Relaxed surfaces of Ga2ZnS4 (Pnma)

Miller indices refer to the conventional cell with roughly a = 6.2 Å, b = 7.2 Å, c = 13.2 Å. A slab's termination, or an adsorbate's site, needn't be the most stable one. Unless it was free, the lattice is the bulk crystal's, which may come from another functional.

A (001) slab (8 Ga, 16 S and 4 Zn atoms), relaxed in r2SCAN+rVV10:
28
Lattice="6.2328 0 0 0 7.3312 0 0 0 24.8212" pbc="T T F"
S 4.925 5.498 6.822
S 4.909 1.833 6.926
Zn 0.789 1.833 7.77
Ga 4.113 3.766 7.934
Ga 4.113 7.231 7.934
S 1.784 3.817 8.099
S 1.784 7.18 8.099
S 4.495 0.119 10.22
S 4.495 3.547 10.22
Ga 2.208 0.119 10.353
Ga 2.208 3.547 10.353
Zn 5.216 5.498 11.139
S 1.217 1.833 11.344
S 1.375 5.498 11.39
S 4.491 5.498 13.432
S 4.333 1.833 13.477
Zn 2.1 5.498 13.682
Ga 5.324 0.119 14.468
Ga 5.324 3.547 14.468
S 1.379 0.119 14.602
S 1.379 3.547 14.602
S 4.9 3.817 16.722
S 4.9 7.18 16.722
Ga 0.997 3.766 16.887
Ga 0.997 7.231 16.887
Zn 3.906 1.833 17.051
S 1.793 1.833 17.895
S 1.809 5.498 17.999
